Relaxed crystal structures

HfNF (P4/nmm), relaxed in r2SCAN:
{"group": "P4/nmm", "origin": 2, "cell": {"a": 3.926, "c": 5.132}, "sites": [["Hf", "2c", 0.25, 0.25, 0.1577], ["F", "2c", 0.25, 0.25, 0.5421], ["N", "2a", 0.75, 0.25, 0]]}

SnNF (P4/nmm), relaxed in r2SCAN:
{"group": "P4/nmm", "origin": 2, "cell": {"a": 4.011, "c": 4.941}, "sites": [["Sn", "2c", 0.25, 0.25, 0.1528], ["F", "2c", 0.25, 0.25, 0.5503], ["N", "2a", 0.75, 0.25, 0]]}

BiOF (P4/nmm), relaxed in r2SCAN:
{"group": "P4/nmm", "origin": 2, "cell": {"a": 3.538, "c": 6.391}, "sites": [["Bi", "2c", 0.25, 0.25, 0.2706], ["O", "2c", 0.25, 0.25, 0.6347], ["F", "2a", 0.75, 0.25, 0]]}

ErOF (P4/nmm), relaxed in r2SCAN:
{"group": "P4/nmm", "origin": 2, "cell": {"a": 3.351, "c": 5.972}, "sites": [["Er", "2c", 0.25, 0.25, 0.2678], ["O", "2c", 0.25, 0.25, 0.6393], ["F", "2a", 0.75, 0.25, 0]]}

HfNF (P4/nmm), relaxed in r2SCAN:
{"group": "P4/nmm", "origin": 2, "cell": {"a": 3.187, "c": 5.938}, "sites": [["Hf", "2c", 0.25, 0.25, 0.2805], ["N", "2c", 0.25, 0.25, 0.642], ["F", "2a", 0.75, 0.25, 0]]}
